Relaxed structures: P63/mmc BaAgSb(10-10) on I41/amd HfSiO4(110)

2 cells of BaAgSb(10-10) on 3 of HfSiO4(110), with [1-210] along [1-10]; the film is strained by −2.9% and −4.3% in the plane and +2.3% along its normal. The learned potential PET-MAD placed the film on the substrate, for up to three pairs of terminations. DFT then relaxed up to 6 Å on each side of the interface, with the rest of the substrate held and the rest of the film rigid, and the same atoms of each slab alone.

The interface (24 Ag, 24 Ba, 24 Hf, 96 O, 24 Sb and 24 Si atoms), relaxed in r2SCAN+rVV10:
216
Lattice="-7.7998 5.0152 0 -0.9373 -10.0304 0 0 0 60.48" pbc="T T F"
O -2.282 -8.952 6.684
O -1.862 -6.105 6.668
O -4.569 -3.937 6.684
O -4.15 -1.09 6.668
O -6.857 1.078 6.684
O -6.438 3.926 6.668
Si -2.08 -7.524 7.465
Si -4.368 -2.509 7.465
Si -6.655 2.507 7.465
Hf -5.983 -5.017 7.727
Hf -0.47 -5.017 7.727
Hf -2.758 -0.002 7.727
O -3.43 -7.818 8.418
O -0.745 -7.216 8.436
O -5.717 -2.802 8.418
O -3.033 -2.201 8.436
O -8.005 2.213 8.418
O -5.32 2.815 8.436
O -4.552 -5.437 9.122
O -7.42 -4.588 9.112
O -1.907 -4.588 9.112
O -6.839 -0.422 9.122
O -1.327 -0.422 9.122
O -4.195 0.427 9.112
Hf -7.125 -2.506 9.934
Hf -1.613 -2.506 9.934
Hf -3.9 2.509 9.934
Si -3.226 -5.014 9.966
Si -5.513 0.001 9.966
Si -0.001 0.001 9.966
O -1.069 -8.669 10.823
O -3.089 -6.378 10.818
O -3.356 -3.654 10.823
O -5.377 -1.362 10.818
O -5.644 1.361 10.823
O -7.664 3.653 10.818
O -5.844 -6.38 11.414
O -6.117 -3.652 11.411
O -0.605 -3.652 11.411
O -8.132 -1.365 11.414
O -2.619 -1.365 11.414
O -2.892 1.363 11.411
Hf -2.081 -7.523 12.276
Si -5.981 -5.015 12.276
Si -0.469 -5.015 12.276
Hf -4.369 -2.508 12.276
Si -2.756 0 12.276
Hf -6.656 2.508 12.276
O -7.285 -5.457 13.134
O -1.773 -5.457 13.134
O -4.677 -4.574 13.134
O -4.06 -0.442 13.134
O -6.964 0.442 13.134
O -1.452 0.442 13.134
O -3.533 -7.081 13.736
O -8.429 -2.949 13.736
O -2.916 -2.949 13.736
O -5.821 -2.066 13.736
O -0.308 -2.066 13.736
O -5.204 2.066 13.736
Hf -3.225 -5.015 14.594
Si -7.125 -2.508 14.594
Si -1.612 -2.508 14.594
Hf -5.512 0 14.594
Hf 0 0 14.594
Si -3.9 2.508 14.594
O -4.976 -6.153 15.452
O -6.985 -3.877 15.452
O -1.473 -3.877 15.452
O -7.264 -1.138 15.452
O -1.752 -1.138 15.452
O -3.761 1.138 15.452
O -1.942 -8.893 16.055
O -2.22 -6.153 16.055
O -4.229 -3.877 16.055
O -4.508 -1.138 16.055
O -6.517 1.138 16.055
O -6.795 3.877 16.055
Si -2.081 -7.523 16.913
Hf -5.981 -5.015 16.913
Hf -0.469 -5.015 16.913
Si -4.369 -2.508 16.913
Hf -2.756 0 16.913
Si -6.656 2.508 16.913
O -3.385 -7.965 17.771
O -0.777 -7.081 17.771
O -5.673 -2.949 17.771
O -3.064 -2.066 17.771
O -7.96 2.066 17.771
O -5.352 2.949 17.771
O -4.529 -5.457 18.373
O -7.433 -4.574 18.373
O -1.921 -4.574 18.373
O -6.816 -0.442 18.373
O -1.304 -0.442 18.373
O -4.208 0.442 18.373
Si -3.225 -5.015 19.231
Hf -7.125 -2.508 19.231
Hf -1.612 -2.508 19.231
Si -5.512 0 19.231
Si 0 0 19.231
Hf -3.9 2.508 19.231
O -1.074 -8.663 20.09
O -3.084 -6.381 20.094
O -3.366 -3.65 20.094
O -5.376 -1.368 20.09
O -5.65 1.364 20.099
O -7.662 3.651 20.099
O -5.845 -6.38 20.698
O -6.13 -3.651 20.691
O -0.605 -3.65 20.698
O -8.119 -1.365 20.691
O -2.616 -1.361 20.688
O -2.896 1.361 20.688
Si -5.994 -5.014 21.545
Si -8.256 -0.002 21.545
Si -2.755 0 21.549
Hf -2.073 -7.528 21.562
Hf -4.377 -2.503 21.561
Hf -6.657 2.508 21.578
O -1.772 -5.45 22.396
O -7.317 -5.442 22.394
O -4.678 -4.58 22.396
O -4.086 -0.434 22.386
O -6.933 0.426 22.393
O -1.426 0.434 22.388
O -3.505 -7.178 23.029
O -2.945 -2.852 23.029
O -8.469 -2.833 23.089
O -5.781 -2.181 23.087
O -0.26 -2.205 23.108
O -5.253 2.205 23.109
Hf -8.73 -5.014 23.813
Hf -3.225 -5.015 23.767
Hf -5.518 -0.002 23.81
Si -4.816 -7.509 24.007
Si -7.124 -2.507 24.04
Si -1.635 -2.521 24.007
O -1.553 -1.053 24.731
O -3.959 1.052 24.729
O -4.611 -6.104 24.829
O -7.293 -3.933 24.827
O -1.839 -3.926 24.829
O -6.954 -1.081 24.826
Ag -0.75 -1.188 26.967
Ag -4.696 1.173 26.986
Sb -6.625 2.504 28.129
Sb -2.72 -0.008 28.285
Ba -4.399 -6.892 29.656
Ba -8.292 -4.39 29.652
Ba -1.987 -3.152 29.655
Ba -5.892 -0.636 29.657
Sb -1.244 -6.277 31.022
Sb -5.142 -3.766 31.022
Ag -6.625 2.503 30.967
Ag -2.723 -0.005 31.05
Ag -3.193 -5.021 32.526
Ag -7.093 -2.514 32.527
Sb -0.762 -1.267 32.47
Sb -4.687 1.256 32.469
Ba -2.452 -8.155 33.909
Ba -6.352 -5.647 33.909
Ba -3.934 -1.886 33.909
Ba -7.834 0.621 33.909
Sb -3.193 -5.02 35.333
Sb -7.093 -2.513 35.333
Ag -0.776 -1.26 35.307
Ag -4.676 1.248 35.307
Ag -1.244 -6.274 36.803
Ag -5.144 -3.767 36.803
Sb -2.724 -0.006 36.775
Sb -6.624 2.502 36.775
Ba -4.402 -6.901 38.202
Ba -8.302 -4.394 38.202
Ba -1.984 -3.14 38.202
Ba -5.884 -0.633 38.202
Sb -1.243 -6.274 39.627
Sb -5.143 -3.766 39.627
Ag -2.726 -0.006 39.6
Ag -6.626 2.502 39.6
Ag -3.194 -5.021 41.097
Ag -7.094 -2.513 41.097
Sb -0.774 -1.259 41.068
Sb -4.674 1.248 41.068
Ba -2.452 -8.155 42.495
Ba -6.352 -5.647 42.495
Ba -3.934 -1.886 42.496
Ba -7.834 0.621 42.496
Sb -3.193 -5.02 43.92
Sb -7.093 -2.513 43.92
Ag -0.776 -1.26 43.894
Ag -4.676 1.248 43.894
Ag -1.244 -6.274 45.39
Ag -5.144 -3.767 45.39
Sb -2.724 -0.006 45.362
Sb -6.624 2.502 45.362
Ba -4.402 -6.901 46.789
Ba -8.302 -4.394 46.789
Ba -1.984 -3.14 46.789
Ba -5.884 -0.633 46.789
Sb -1.243 -6.275 48.23
Sb -5.143 -3.768 48.23
Ag -2.722 -0.005 48.16
Ag -6.622 2.502 48.16
Ag -3.194 -5.022 49.693
Ag -7.094 -2.515 49.693
Sb -0.774 -1.261 49.689
Sb -4.674 1.247 49.689
Ba -2.46 -8.164 51.022
Ba -6.36 -5.657 51.022
Ba -3.927 -1.879 51.025
Ba -7.826 0.629 51.025
Sb -3.197 -5.024 52.514
Sb -7.097 -2.516 52.514
Ag -1.247 -6.275 53.725
Ag -5.146 -3.767 53.725

The strained slab of P63/mmc BaAgSb(10-10) alone (24 Ag, 24 Ba and 24 Sb atoms), relaxed in r2SCAN+rVV10:
72
Lattice="-7.7998 5.0152 0 -0.9373 -10.0304 0 0 0 40.32" pbc="T T F"
Ag -0.775 -1.26 6.831
Ag -4.677 1.247 6.832
Sb -2.725 -0.007 8.012
Sb -6.627 2.499 8.014
Ba -4.397 -6.893 9.47
Ba -8.297 -4.386 9.471
Ba -1.989 -3.148 9.476
Ba -5.888 -0.641 9.477
Sb -1.244 -6.276 10.838
Sb -5.144 -3.769 10.838
Ag -2.721 -0.002 10.81
Ag -6.621 2.506 10.813
Ag -3.192 -5.021 12.339
Ag -7.092 -2.513 12.339
Sb -0.775 -1.259 12.28
Sb -4.673 1.248 12.28
Ba -2.451 -8.155 13.722
Ba -6.351 -5.647 13.722
Ba -3.933 -1.886 13.722
Ba -7.833 0.622 13.722
Sb -3.192 -5.02 15.147
Sb -7.092 -2.512 15.147
Ag -0.775 -1.259 15.121
Ag -4.675 1.248 15.121
Ag -1.243 -6.274 16.617
Ag -5.143 -3.766 16.617
Sb -2.723 -0.005 16.588
Sb -6.623 2.503 16.588
Ba -4.401 -6.901 18.016
Ba -8.301 -4.393 18.016
Ba -1.983 -3.14 18.016
Ba -5.883 -0.632 18.016
Sb -1.242 -6.274 19.44
Sb -5.142 -3.766 19.44
Ag -2.725 -0.005 19.414
Ag -6.625 2.502 19.414
Ag -3.193 -5.02 20.91
Ag -7.093 -2.513 20.91
Sb -0.773 -1.259 20.882
Sb -4.673 1.249 20.882
Ba -2.451 -8.155 22.309
Ba -6.351 -5.647 22.309
Ba -3.933 -1.886 22.309
Ba -7.833 0.622 22.309
Sb -3.192 -5.02 23.734
Sb -7.092 -2.512 23.734
Ag -0.775 -1.259 23.707
Ag -4.675 1.248 23.707
Ag -1.243 -6.274 25.204
Ag -5.143 -3.766 25.204
Sb -2.723 -0.005 25.175
Sb -6.623 2.503 25.175
Ba -4.401 -6.901 26.602
Ba -8.301 -4.393 26.602
Ba -1.983 -3.14 26.602
Ba -5.883 -0.632 26.602
Sb -1.242 -6.275 28.044
Sb -5.142 -3.767 28.044
Ag -2.721 -0.005 27.974
Ag -6.621 2.503 27.974
Ag -3.193 -5.022 29.506
Ag -7.093 -2.514 29.506
Sb -0.773 -1.26 29.502
Sb -4.673 1.247 29.502
Ba -2.459 -8.164 30.836
Ba -6.359 -5.656 30.836
Ba -3.926 -1.879 30.838
Ba -7.826 0.629 30.838
Sb -3.196 -5.023 32.327
Sb -7.096 -2.516 32.327
Ag -1.246 -6.275 33.538
Ag -5.146 -3.767 33.538
